Relaxed structures from a DFT study of Al on Si's site at the C core of the basal 90° Shockley partial in SiC (P63mc)

They can include metastable forms and reference structures, such as a clean host or a free molecule. Learned potentials proposed many of the starting structures, and made any amorphous part.

The defect in the dipole's cell (AlC448Si447, net moment 1 μB), relaxed in r2SCAN:
896
Lattice="19.5527 -20.1928 -1.5565 17.7566 20.1928 1.5522 0 0 12.3107" pbc="T T T"
C 8.892 -5.506 -0.066
C 17.576 -17.965 -0.013
Si 19.369 -17.341 -0.008
C 19.452 -15.448 -0.009
Si 15.938 -14.794 -0.011
Si 21.242 -14.822 -0.01
C 15.969 -12.905 -0.011
C 21.282 -12.919 -0.012
Si 14.205 -12.275 -0.012
Si 19.511 -12.287 -0.011
Si 24.851 -12.306 -0.019
C 14.204 -10.403 -0.013
C 19.52 -10.395 -0.011
C 24.863 -10.394 -0.014
Si 12.428 -9.791 -0.015
Si 17.742 -9.766 -0.011
Si 23.082 -9.754 -0.012
Si 28.432 -9.76 -0.015
C 12.412 -7.919 -0.021
C 17.721 -7.874 -0.011
C 23.075 -7.843 -0.009
C 28.441 -7.829 -0.009
Si 8.884 -7.352 -0.036
Si 14.172 -7.286 -0.014
Si 19.489 -7.241 -0.01
Si 24.857 -7.198 -0.008
Si 30.234 -7.207 -0.017
C 14.134 -5.413 -0.012
C 19.437 -5.351 -0.009
C 24.829 -5.285 -0.003
C 30.26 -5.288 -0.02
Si 10.649 -4.888 -0.024
Si 5.412 -4.811 -0.022
Si 15.876 -4.751 -0.008
Si 21.201 -4.707 -0.009
Si 32.081 -4.691 -0.011
Si 26.618 -4.62 0.03
C 10.669 -3.062 -0.019
C 5.493 -2.924 -0.019
C 15.78 -2.861 -0.002
C 21.088 -2.811 -0.012
C 32.162 -2.784 -0.016
Si 13.992 -2.259 0.001
Si 3.794 -2.236 0.011
Si 19.266 -2.199 -0.006
Si 24.644 -2.119 0.012
Si 30.375 -2.111 -0.028
C 13.792 -0.372 0.021
C 19.058 -0.313 -0.004
C 36.007 -0.303 -0.004
C 26.565 -2.684 0.089
C 4.057 -0.343 0.073
Si 5.935 0.25 0.12
Si 11.981 0.206 0.068
Si 27.175 0.541 0.363
Al 9.37 0.217 1.149
C 8.089 -3.017 1.35
Si 25.073 0.536 1.41
C 8.92 2.177 1.436
C 20.228 -17.979 1.535
Si 22.038 -17.36 1.539
C 22.116 -15.464 1.531
C 16.804 -15.432 1.528
Si 18.583 -14.807 1.528
Si 23.918 -14.848 1.524
C 13.324 -12.884 1.528
C 18.622 -12.912 1.527
C 23.951 -12.935 1.523
Si 16.856 -12.281 1.527
Si 22.177 -12.294 1.526
C 11.548 -10.412 1.525
C 16.859 -10.399 1.526
C 22.189 -10.392 1.527
C 27.538 -10.404 1.523
Si 9.772 -9.807 1.522
Si 15.084 -9.777 1.526
Si 20.407 -9.761 1.528
Si 25.759 -9.753 1.526
C 9.765 -7.944 1.51
C 15.064 -7.896 1.525
C 20.391 -7.861 1.529
C 25.761 -7.829 1.53
Si 11.53 -7.326 1.524
Si 16.824 -7.257 1.528
Si 22.166 -7.225 1.529
Si 27.548 -7.188 1.534
C 6.262 -5.452 1.514
C 11.512 -5.468 1.527
C 16.774 -5.373 1.531
C 22.119 -5.33 1.531
C 27.556 -5.267 1.546
Si 8.037 -4.868 1.452
Si 13.247 -4.794 1.528
Si 18.527 -4.727 1.531
Si 23.892 -4.677 1.533
Si 29.384 -4.658 1.533
C 2.89 -2.869 1.541
C 13.182 -2.914 1.539
C 18.416 -2.834 1.533
C 23.777 -2.781 1.535
C 29.453 -2.758 1.533
Si 6.388 -2.357 1.52
Si 11.412 -2.32 1.523
Si 16.611 -2.218 1.54
Si 21.938 -2.176 1.532
Si 33.116 -2.175 1.528
C 21.696 -0.293 1.529
C 33.355 -0.281 1.503
Si 19.892 0.328 1.539
Si 35.161 0.337 1.526
Si 29.926 0.398 1.521
C 14.377 2.173 1.549
C 19.724 2.22 1.541
Si 5.178 2.801 1.548
Si 10.72 2.754 1.52
Si 16.147 2.818 1.544
Si 21.465 2.866 1.539
Si 31.858 2.896 1.544
C 5.245 4.703 1.538
C 10.684 4.667 1.532
C 16.064 4.71 1.542
C 21.394 4.75 1.544
C 31.919 4.779 1.543
Si 7.053 5.317 1.511
Si 12.463 5.314 1.54
Si 17.833 5.354 1.542
Si 28.424 5.459 1.547
C 7.074 7.239 1.528
C 12.442 7.228 1.541
C 17.796 7.25 1.543
C 23.117 7.283 1.546
C 28.424 7.321 1.542
Si 10.652 7.855 1.538
Si 16.009 7.868 1.543
Si 21.339 7.888 1.544
Si 26.649 7.917 1.547
C 10.657 9.775 1.542
C 16.005 9.764 1.544
C 21.328 9.765 1.542
C 26.643 9.775 1.537
Si 14.228 10.401 1.544
Si 19.557 10.396 1.543
Si 24.867 10.384 1.539
C 14.251 12.309 1.547
C 19.572 12.287 1.544
C 24.866 12.25 1.534
Si 16.04 12.929 1.547
Si 21.348 12.9 1.541
C 16.096 14.824 1.549
C 21.391 14.782 1.543
Si 17.893 15.45 1.55
Si 27.659 -2.097 1.604
C 11.207 -0.475 1.586
C 1.343 -0.316 1.552
C 16.396 -0.333 1.557
Si 3.153 0.306 1.569
Si 14.568 0.279 1.58
C 3.348 2.197 1.553
C 30.082 2.289 1.557
C 24.911 2.385 1.551
Si 26.661 2.994 1.6
C 26.663 4.846 1.572
Si 23.144 5.405 1.55
C 18.004 17.347 1.556
Si 16.256 17.994 1.553
C 28.154 -0.24 1.728
C 6.76 -0.522 1.774
C 8.231 -0.549 2.554
Si 8.814 -2.348 2.905
Si 8.883 -7.338 3.043
C 8.879 -5.48 3.018
Si 10.619 -4.832 3.047
Si 24.682 -2.122 3.044
C 24.411 -0.238 3.001
C 30.81 -0.25 3.016
Si 22.551 0.361 3.049
Si 7.936 2.743 2.973
C 7.943 4.664 3.038
C 17.572 -17.964 3.067
Si 19.365 -17.34 3.071
C 19.45 -15.447 3.068
Si 15.948 -14.781 3.067
Si 21.24 -14.821 3.068
C 15.975 -12.898 3.067
C 21.28 -12.919 3.065
Si 14.207 -12.277 3.068
Si 19.51 -12.287 3.067
Si 24.852 -12.308 3.06
C 14.206 -10.406 3.066
C 19.519 -10.396 3.067
C 24.865 -10.395 3.064
Si 12.431 -9.795 3.063
Si 17.741 -9.767 3.067
Si 23.083 -9.755 3.066
Si 28.432 -9.759 3.065
C 12.419 -7.929 3.058
C 17.72 -7.875 3.067
C 23.076 -7.843 3.068
C 28.441 -7.828 3.074
Si 14.174 -7.286 3.063
Si 19.488 -7.242 3.068
Si 24.858 -7.199 3.068
Si 30.234 -7.207 3.076
C 14.136 -5.413 3.064
C 19.436 -5.352 3.07
C 24.832 -5.288 3.069
C 30.262 -5.288 3.084
Si 5.415 -4.813 3.063
Si 15.875 -4.748 3.07
Si 21.199 -4.708 3.07
Si 32.088 -4.698 3.074
Si 26.621 -4.623 3.075
C 5.503 -2.933 3.07
C 10.578 -2.944 3.054
C 15.775 -2.856 3.077
C 21.082 -2.815 3.07
C 32.18 -2.801 3.079
C 26.572 -2.688 3.077
Si 13.982 -2.251 3.082
Si 3.79 -2.244 3.079
Si 19.264 -2.2 3.073
Si 30.41 -2.116 3.07
C 13.71 -0.37 3.141
C 3.973 -0.346 3.111
C 19.05 -0.316 3.072
C 35.998 -0.302 3.076
Si 0.503 0.322 3.094
Si 17.246 0.31 3.084
Si 32.561 0.364 3.054
C 6.061 2.142 3.073
C 11.651 2.112 3.082
C 17.068 2.203 3.081
C 22.353 2.247 3.08
C 32.707 2.256 3.077
C 27.525 2.376 3.147
Si 13.441 2.775 3.087
Si 18.821 2.843 3.078
Si 24.068 2.932 3.101
Si 34.484 2.872 3.077
Si 29.276 3 3.092
C 13.372 4.678 3.08
C 18.739 4.73 3.08
C 24.029 4.801 3.1
C 29.298 4.85 3.082
Si 9.753 5.283 3.066
Si 15.151 5.332 3.082
Si 20.497 5.374 3.082
Si 25.78 5.447 3.106
Si 31.069 5.437 3.082
C 9.756 7.214 3.076
C 15.119 7.237 3.082
C 20.461 7.262 3.082
C 25.768 7.311 3.09
Si 7.975 7.867 3.071
Si 13.33 7.859 3.081
Si 18.68 7.878 3.081
Si 23.992 7.905 3.085
Si 29.309 7.919 3.082
C 13.331 9.768 3.083
C 18.671 9.765 3.082
C 23.982 9.77 3.079
Si 11.552 10.419 3.082
Si 16.897 10.399 3.082
Si 22.211 10.392 3.08
C 11.568 12.345 3.085
C 16.919 12.298 3.084
C 22.218 12.272 3.079
Si 18.7 12.919 3.084
Si 23.993 12.872 3.072
Si 13.366 12.95 3.084
C 18.754 14.809 3.087
C 13.411 14.852 3.086
Si 20.541 15.429 3.084
Si 15.223 15.467 3.087
C 15.327 17.366 3.089
Si 18.913 17.98 3.095
Si 11.814 0.204 3.167
Si 5.767 0.253 3.158
Si 27.869 0.567 3.437
Si 8.323 0.22 4.31
C 8.059 -3.011 4.498
Si 29.974 0.541 4.48
C 8.784 2.091 4.508
C 20.226 -17.978 4.609
Si 22.034 -17.357 4.613
C 22.115 -15.462 4.606
C 16.802 -15.435 4.607
Si 18.582 -14.809 4.608
Si 23.916 -14.846 4.599
C 13.321 -12.89 4.607
C 18.621 -12.913 4.606
C 23.95 -12.934 4.599
Si 16.856 -12.281 4.607
Si 22.176 -12.293 4.603
C 11.549 -10.412 4.602
C 16.859 -10.399 4.606
C 22.189 -10.392 4.605
C 27.538 -10.405 4.601
Si 9.772 -9.808 4.597
Si 15.084 -9.775 4.604
Si 20.408 -9.76 4.606
Si 25.759 -9.752 4.604
C 9.765 -7.946 4.582
C 15.063 -7.894 4.604
C 20.393 -7.859 4.606
C 25.76 -7.828 4.608
Si 11.529 -7.323 4.588
Si 16.824 -7.257 4.606
Si 22.169 -7.223 4.607
Si 27.544 -7.179 4.613
C 6.258 -5.462 4.596
C 11.509 -5.462 4.58
C 16.774 -5.373 4.608
C 22.126 -5.324 4.608
C 27.534 -5.243 4.625
Si 8.023 -4.867 4.556
Si 13.249 -4.8 4.601
Si 18.526 -4.727 4.609
Si 23.903 -4.669 4.607
Si 29.339 -4.607 4.609
C 2.892 -2.863 4.62
C 13.184 -2.921 4.611
C 18.414 -2.834 4.612
C 23.811 -2.765 4.599
C 29.336 -2.631 4.605
Si 11.415 -2.367 4.621
Si 6.381 -2.293 4.611
Si 16.613 -2.218 4.616
Si 21.95 -2.174 4.602
Si 33.128 -2.176 4.609
C 1.357 -0.316 4.641
C 16.411 -0.332 4.624
C 21.698 -0.293 4.581
C 33.357 -0.282 4.607
Si 14.597 0.284 4.638
Si 19.892 0.328 4.602
Si 35.159 0.338 4.617
Si 25.116 0.39 4.597
C 3.362 2.192 4.638
C 14.395 2.178 4.621
C 19.719 2.22 4.616
C 24.957 2.285 4.631
C 30.138 2.389 4.621
Si 10.675 2.679 4.596
Si 5.198 2.788 4.633
Si 16.156 2.823 4.619
Si 21.459 2.866 4.616
Si 31.891 2.938 4.618
C 10.65 4.62 4.61
C 5.251 4.694 4.619
C 16.069 4.713 4.619
C 21.392 4.751 4.62
C 26.661 4.833 4.648
C 31.938 4.808 4.619
Si 7.059 5.306 4.593
Si 12.447 5.293 4.616
Si 17.836 5.356 4.619
Si 23.138 5.417 4.626
Si 28.424 5.449 4.631
C 7.076 7.232 4.608
C 12.433 7.216 4.618
C 17.798 7.251 4.62
C 23.113 7.29 4.623
C 28.424 7.315 4.623
Si 10.65 7.855 4.615
Si 16.011 7.869 4.62
Si 21.337 7.891 4.621
Si 26.65 7.916 4.625
C 10.657 9.775 4.619
C 16.006 9.765 4.621
C 21.326 9.768 4.619
C 26.642 9.774 4.615
Si 14.229 10.404 4.621
Si 19.556 10.397 4.621
Si 24.868 10.386 4.616
C 14.251 12.312 4.623
C 19.572 12.288 4.622
C 24.867 12.255 4.611
Si 16.04 12.93 4.623
Si 21.348 12.9 4.62
C 16.095 14.826 4.625
C 21.391 14.782 4.621
Si 17.893 15.451 4.626
C 18.003 17.35 4.632
Si 16.253 17.995 4.63
Si 27.382 -2.069 4.671
C 6.574 -0.396 4.708
Si 3.178 0.301 4.67
Si 26.666 2.976 4.674
C 11.023 -0.537 4.829
C 26.894 -0.233 4.79
C 9.48 -0.553 5.514
Si 8.975 -2.386 5.97
C 17.575 -17.965 6.143
Si 19.368 -17.341 6.148
C 19.452 -15.448 6.146
Si 15.938 -14.794 6.145
Si 21.241 -14.822 6.146
C 15.969 -12.906 6.144
C 21.281 -12.919 6.143
Si 14.205 -12.275 6.144
Si 19.511 -12.287 6.144
Si 24.851 -12.307 6.137
C 14.204 -10.403 6.142
C 19.52 -10.395 6.144
C 24.864 -10.395 6.142
Si 12.428 -9.791 6.141
Si 17.742 -9.766 6.144
Si 23.083 -9.754 6.144
Si 28.432 -9.759 6.14
C 12.412 -7.919 6.135
C 17.721 -7.874 6.144
C 23.075 -7.843 6.146
C 28.442 -7.829 6.147
Si 8.883 -7.353 6.119
Si 14.171 -7.283 6.142
Si 19.489 -7.241 6.145
Si 24.857 -7.198 6.147
Si 30.234 -7.206 6.139
C 8.89 -5.506 6.092
C 14.132 -5.408 6.145
C 19.438 -5.351 6.147
C 30.26 -5.287 6.135
Si 10.645 -4.888 6.134
Si 5.41 -4.811 6.133
Si 15.875 -4.749 6.147
Si 21.201 -4.707 6.146
Si 32.082 -4.691 6.144
C 10.654 -3.058 6.144
C 5.488 -2.926 6.135
C 21.088 -2.811 6.144
C 32.162 -2.784 6.139
Si 19.267 -2.198 6.149
Si 30.375 -2.111 6.127
C 24.242 -0.261 6.104
C 30.641 -0.218 6.08
Si 22.49 0.354 6.13
Si 32.499 0.372 6.126
C 11.686 2.12 6.14
Si 7.949 2.728 6.094
C 7.952 4.652 6.129
Si 9.756 5.282 6.145
Si 7.976 7.867 6.148
C 24.829 -5.285 6.152
Si 26.618 -4.62 6.186
C 15.776 -2.858 6.154
C 26.565 -2.684 6.245
Si 13.988 -2.255 6.155
Si 3.79 -2.236 6.167
Si 24.644 -2.119 6.167
C 13.786 -0.368 6.179
C 4.043 -0.343 6.231
C 19.06 -0.313 6.152
C 36.007 -0.303 6.151
Si 11.988 0.226 6.218
Si 0.498 0.324 6.169
Si 17.243 0.311 6.164
C 6.091 2.146 6.189
C 17.067 2.203 6.161
C 22.345 2.247 6.152
C 32.696 2.256 6.156
C 27.513 2.354 6.225
Si 13.461 2.792 6.151
Si 18.822 2.841 6.158
Si 24.063 2.936 6.153
Si 34.481 2.869 6.159
Si 29.267 2.95 6.176
C 13.379 4.687 6.155
C 18.739 4.729 6.159
C 24.027 4.802 6.158
C 29.292 4.82 6.168
Si 15.156 5.337 6.156
Si 20.497 5.373 6.16
Si 25.78 5.444 6.18
Si 31.062 5.426 6.16
C 9.756 7.213 6.153
C 15.122 7.24 6.158
C 20.462 7.262 6.16
C 25.768 7.309 6.166
Si 13.331 7.858 6.156
Si 18.68 7.878 6.159
Si 23.992 7.904 6.162
Si 29.309 7.921 6.159
C 13.333 9.765 6.158
C 18.671 9.765 6.16
C 23.982 9.77 6.156
Si 11.554 10.414 6.159
Si 16.897 10.399 6.16
Si 22.21 10.391 6.158
C 11.574 12.333 6.163
C 16.918 12.298 6.162
C 22.217 12.27 6.157
Si 13.369 12.948 6.164
Si 18.7 12.919 6.161
Si 23.991 12.867 6.152
C 13.417 14.849 6.167
C 18.754 14.81 6.164
Si 20.541 15.432 6.163
Si 15.226 15.465 6.166
C 15.334 17.365 6.17
Si 18.914 17.981 6.174
Si 5.918 0.248 6.289
Si 27.174 0.541 6.519
Si 9.406 0.205 7.35
C 8.072 -3.026 7.517
Si 8.031 -4.875 7.612
Si 25.073 0.536 7.566
C 8.965 2.1 7.57
C 20.227 -17.979 7.69
Si 22.037 -17.36 7.694
C 22.116 -15.464 7.686
C 16.804 -15.432 7.683
Si 18.583 -14.807 7.683
Si 23.917 -14.848 7.679
C 13.324 -12.884 7.683
C 18.621 -12.912 7.683
C 23.95 -12.936 7.678
Si 16.856 -12.281 7.682
Si 22.177 -12.294 7.682
C 11.548 -10.412 7.68
C 16.859 -10.399 7.682
C 22.189 -10.393 7.683
C 27.539 -10.404 7.678
Si 9.772 -9.808 7.678
Si 15.084 -9.777 7.681
Si 20.407 -9.761 7.683
Si 25.759 -9.753 7.681
C 9.765 -7.945 7.665
C 15.064 -7.896 7.679
C 20.391 -7.861 7.684
C 25.761 -7.83 7.685
Si 11.53 -7.325 7.679
Si 16.824 -7.257 7.683
Si 22.167 -7.225 7.685
Si 27.548 -7.188 7.69
C 6.257 -5.456 7.67
C 11.51 -5.466 7.682
C 16.775 -5.373 7.685
C 22.119 -5.33 7.686
C 27.557 -5.267 7.702
Si 13.242 -4.788 7.683
Si 18.527 -4.726 7.686
Si 23.892 -4.676 7.688
Si 29.384 -4.658 7.688
C 2.887 -2.87 7.698
C 13.17 -2.899 7.694
C 18.416 -2.833 7.688
C 23.778 -2.781 7.69
C 29.453 -2.759 7.688
Si 6.372 -2.358 7.679
Si 11.396 -2.312 7.678
Si 16.612 -2.217 7.694
Si 21.939 -2.176 7.687
Si 33.117 -2.175 7.683
C 11.157 -0.423 7.741
C 1.34 -0.316 7.71
C 16.397 -0.332 7.71
C 21.696 -0.293 7.685
C 33.355 -0.281 7.659
Si 3.148 0.304 7.728
Si 14.573 0.283 7.734
Si 19.894 0.329 7.694
Si 35.161 0.337 7.682
Si 29.927 0.398 7.677
C 3.348 2.196 7.71
C 14.381 2.177 7.704
C 19.724 2.221 7.696
C 30.082 2.289 7.713
C 24.911 2.385 7.706
Si 5.179 2.8 7.704
Si 10.751 2.755 7.671
Si 16.15 2.82 7.7
Si 21.465 2.867 7.695
Si 31.858 2.896 7.699
C 5.244 4.702 7.694
C 10.685 4.661 7.687
C 16.065 4.712 7.697
C 21.394 4.75 7.7
C 26.663 4.846 7.728
C 31.919 4.779 7.698
Si 7.054 5.312 7.666
Si 12.466 5.314 7.695
Si 17.834 5.355 7.697
Si 23.144 5.405 7.705
Si 28.424 5.459 7.703
C 7.074 7.235 7.683
C 12.442 7.227 7.696
C 17.796 7.25 7.698
C 23.117 7.283 7.702
C 28.424 7.321 7.697
Si 10.652 7.854 7.694
Si 16.01 7.869 7.698
Si 21.339 7.888 7.699
Si 26.649 7.917 7.702
C 10.657 9.774 7.697
C 16.006 9.765 7.699
C 21.328 9.765 7.697
C 26.643 9.775 7.692
Si 14.228 10.401 7.699
Si 19.557 10.396 7.698
Si 24.866 10.384 7.694
C 14.251 12.309 7.702
C 19.571 12.287 7.699
C 24.866 12.25 7.689
Si 16.04 12.929 7.702
Si 21.347 12.9 7.697
C 16.096 14.824 7.704
C 21.389 14.781 7.698
Si 17.893 15.45 7.705
C 18.004 17.347 7.711
Si 16.256 17.994 7.708
Si 27.659 -2.097 7.76
Si 26.661 2.994 7.755
C 6.733 -0.52 7.908
C 28.155 -0.24 7.883
C 8.258 -0.52 8.604
Si 8.807 -2.349 9.063
Si 7.94 2.723 9.131
C 17.571 -17.964 9.222
Si 19.365 -17.34 9.226
C 19.449 -15.447 9.224
Si 15.948 -14.781 9.223
Si 21.239 -14.821 9.223
C 15.975 -12.898 9.222
C 21.28 -12.919 9.221
Si 14.207 -12.277 9.223
Si 19.51 -12.287 9.222
Si 24.853 -12.308 9.214
C 14.206 -10.406 9.221
C 19.519 -10.395 9.222
C 24.865 -10.395 9.22
Si 12.431 -9.796 9.218
Si 17.741 -9.767 9.222
Si 23.083 -9.755 9.221
Si 28.432 -9.759 9.22
C 12.419 -7.929 9.212
C 17.72 -7.875 9.222
C 23.076 -7.843 9.223
C 28.441 -7.829 9.229
Si 8.883 -7.341 9.199
Si 14.174 -7.286 9.216
Si 19.488 -7.242 9.223
Si 24.858 -7.199 9.224
Si 30.234 -7.207 9.231
C 8.879 -5.484 9.172
C 14.136 -5.411 9.216
C 19.436 -5.352 9.225
C 24.832 -5.288 9.224
C 30.262 -5.288 9.239
Si 5.411 -4.817 9.219
Si 10.618 -4.832 9.202
Si 15.876 -4.748 9.223
Si 21.199 -4.708 9.225
Si 32.088 -4.698 9.23
Si 26.621 -4.623 9.23
C 5.495 -2.94 9.227
C 10.575 -2.94 9.206
C 15.777 -2.856 9.229
C 21.083 -2.815 9.225
C 32.181 -2.801 9.234
C 26.572 -2.688 9.232
Si 13.985 -2.251 9.236
Si 3.786 -2.247 9.237
Si 19.264 -2.2 9.228
Si 24.682 -2.122 9.199
Si 30.41 -2.116 9.226
C 19.05 -0.315 9.227
C 35.997 -0.302 9.233
C 24.411 -0.238 9.157
C 30.81 -0.25 9.171
Si 17.247 0.31 9.239
Si 22.551 0.361 9.204
Si 32.561 0.364 9.21
C 6.064 2.133 9.226
C 11.661 2.116 9.241
C 17.068 2.204 9.237
C 22.353 2.247 9.236
C 32.707 2.256 9.233
Si 13.448 2.779 9.245
Si 18.821 2.843 9.234
Si 34.484 2.872 9.233
Si 29.276 3 9.247
C 7.949 4.648 9.182
C 13.374 4.68 9.236
C 18.739 4.73 9.236
C 29.298 4.85 9.238
Si 9.756 5.279 9.222
Si 15.153 5.333 9.237
Si 20.497 5.374 9.237
Si 31.069 5.437 9.237
C 9.755 7.211 9.231
C 15.12 7.238 9.237
C 20.461 7.262 9.237
C 25.768 7.311 9.245
Si 7.976 7.866 9.225
Si 13.33 7.859 9.237
Si 18.68 7.878 9.237
Si 23.992 7.905 9.24
Si 29.309 7.919 9.237
C 13.331 9.767 9.238
C 18.671 9.765 9.237
C 23.982 9.769 9.234
Si 11.552 10.419 9.237
Si 16.897 10.398 9.238
Si 22.21 10.391 9.236
C 11.568 12.344 9.24
C 16.918 12.297 9.24
C 22.216 12.271 9.235
Si 18.699 12.918 9.239
Si 23.991 12.87 9.228
Si 13.366 12.95 9.24
C 18.753 14.808 9.242
C 13.411 14.852 9.241
Si 20.54 15.428 9.24
Si 15.223 15.467 9.243
C 15.327 17.366 9.244
C 13.711 -0.369 9.287
C 3.972 -0.348 9.269
Si 5.769 0.24 9.305
Si 11.835 0.21 9.334
Si 0.502 0.322 9.251
C 27.525 2.376 9.302
Si 24.068 2.932 9.256
C 24.029 4.801 9.255
Si 25.78 5.446 9.261
Si 18.911 17.98 9.251
Si 27.869 0.567 9.593
Si 8.353 0.211 10.423
C 8.053 -3.02 10.644
Si 29.975 0.541 10.635
C 9.766 -7.947 10.738
Si 11.529 -7.324 10.742
C 11.511 -5.462 10.733
Si 8.021 -4.872 10.708
C 21.698 -0.293 10.736
C 8.789 2.09 10.662
Si 7.059 5.304 10.742
C 20.227 -17.977 10.764
Si 22.035 -17.357 10.768
C 22.116 -15.462 10.76
C 16.802 -15.434 10.762
Si 18.583 -14.809 10.763
Si 23.917 -14.846 10.754
C 13.321 -12.89 10.762
C 18.621 -12.913 10.762
C 23.951 -12.934 10.753
Si 16.856 -12.281 10.762
Si 22.177 -12.294 10.759
C 11.549 -10.412 10.757
C 16.859 -10.399 10.761
C 22.189 -10.392 10.76
C 27.537 -10.406 10.755
Si 9.773 -9.808 10.753
Si 15.084 -9.776 10.759
Si 20.408 -9.76 10.761
Si 25.759 -9.752 10.759
C 15.063 -7.894 10.757
C 20.393 -7.859 10.762
C 25.76 -7.828 10.763
Si 16.824 -7.257 10.76
Si 22.169 -7.222 10.762
Si 27.544 -7.179 10.768
C 6.256 -5.466 10.751
C 16.774 -5.373 10.762
C 22.126 -5.324 10.763
C 27.534 -5.243 10.78
Si 13.253 -4.803 10.755
Si 18.526 -4.727 10.764
Si 23.903 -4.669 10.762
Si 29.339 -4.607 10.765
C 2.891 -2.864 10.778
C 13.196 -2.928 10.762
C 18.415 -2.835 10.767
C 23.811 -2.765 10.754
C 29.336 -2.631 10.761
Si 11.432 -2.371 10.77
Si 6.382 -2.301 10.763
Si 16.613 -2.219 10.77
Si 21.95 -2.174 10.758
Si 33.127 -2.176 10.765
Si 27.382 -2.069 10.826
C 6.606 -0.405 10.847
C 1.357 -0.316 10.799
C 16.41 -0.333 10.776
C 33.356 -0.282 10.763
Si 3.18 0.3 10.825
Si 14.596 0.283 10.793
Si 19.891 0.328 10.757
Si 35.158 0.338 10.774
Si 25.117 0.39 10.752
C 3.363 2.191 10.792
C 14.392 2.177 10.779
C 19.719 2.22 10.771
C 24.957 2.286 10.787
C 30.137 2.389 10.777
Si 10.676 2.678 10.756
Si 5.199 2.785 10.785
Si 16.155 2.822 10.776
Si 21.459 2.866 10.772
Si 31.891 2.938 10.774
Si 26.666 2.976 10.829
C 10.651 4.619 10.767
C 5.251 4.691 10.772
C 16.069 4.712 10.775
C 21.391 4.751 10.776
C 26.661 4.833 10.803
C 31.938 4.808 10.774
Si 12.447 5.292 10.772
Si 17.836 5.355 10.775
Si 23.138 5.417 10.782
Si 28.424 5.449 10.786
C 7.076 7.231 10.758
C 12.433 7.215 10.773
C 17.797 7.251 10.776
C 23.113 7.29 10.779
C 28.424 7.315 10.778
Si 10.65 7.855 10.77
Si 16.011 7.869 10.775
Si 21.337 7.891 10.776
Si 26.65 7.915 10.781
C 10.657 9.775 10.774
C 16.006 9.765 10.776
C 21.326 9.767 10.775
C 26.643 9.773 10.77
Si 14.228 10.404 10.776
Si 19.556 10.397 10.776
Si 24.867 10.385 10.771
C 14.251 12.312 10.778
C 19.57 12.287 10.777
C 24.867 12.254 10.766
Si 16.04 12.93 10.779
Si 21.346 12.899 10.775
C 16.095 14.825 10.781
C 21.388 14.779 10.776
Si 17.892 15.451 10.782
C 18.003 17.35 10.789
Si 16.253 17.994 10.786
C 26.894 -0.233 10.946
C 11.06 -0.546 10.952
C 9.528 -0.597 11.538
Si 8.998 -2.376 12.095
C 30.641 -0.218 12.236
C 24.242 -0.261 12.26
Si 0.498 0.324 12.324
Si 17.24 0.309 12.32
Si 22.49 0.353 12.286
Si 32.498 0.372 12.281
C 6.09 2.146 12.341
C 11.67 2.11 12.303
C 17.066 2.202 12.317
C 22.345 2.247 12.307
C 32.696 2.256 12.311
Si 7.946 2.741 12.257
Si 13.45 2.784 12.311
Si 18.821 2.84 12.314
Si 24.063 2.936 12.309
Si 34.48 2.869 12.314
Si 29.267 2.95 12.331
C 7.947 4.666 12.275
C 13.376 4.683 12.311
C 18.738 4.728 12.314
C 24.027 4.802 12.314
C 29.292 4.82 12.323
Si 9.754 5.285 12.301
Si 15.153 5.334 12.312
Si 20.497 5.373 12.315
Si 25.78 5.444 12.335
Si 31.062 5.426 12.315
C 9.756 7.215 12.307
C 15.121 7.238 12.313
C 20.461 7.262 12.316
C 25.768 7.309 12.322
Si 7.975 7.866 12.302
Si 13.331 7.858 12.311
Si 18.68 7.878 12.315
Si 23.992 7.904 12.318
Si 29.309 7.92 12.314
C 13.332 9.765 12.313
C 18.671 9.765 12.315
C 23.982 9.769 12.312
Si 11.554 10.414 12.314
Si 16.897 10.398 12.316
Si 22.21 10.39 12.313
C 11.574 12.333 12.318
C 16.918 12.298 12.317
C 22.216 12.269 12.313
Si 13.369 12.947 12.319
Si 18.7 12.919 12.317
Si 23.99 12.865 12.307
C 13.417 14.848 12.323
C 18.754 14.81 12.32
Si 20.541 15.431 12.319
Si 15.225 15.465 12.322
C 15.333 17.365 12.325
Si 18.914 17.98 12.331
C 27.513 2.354 12.38
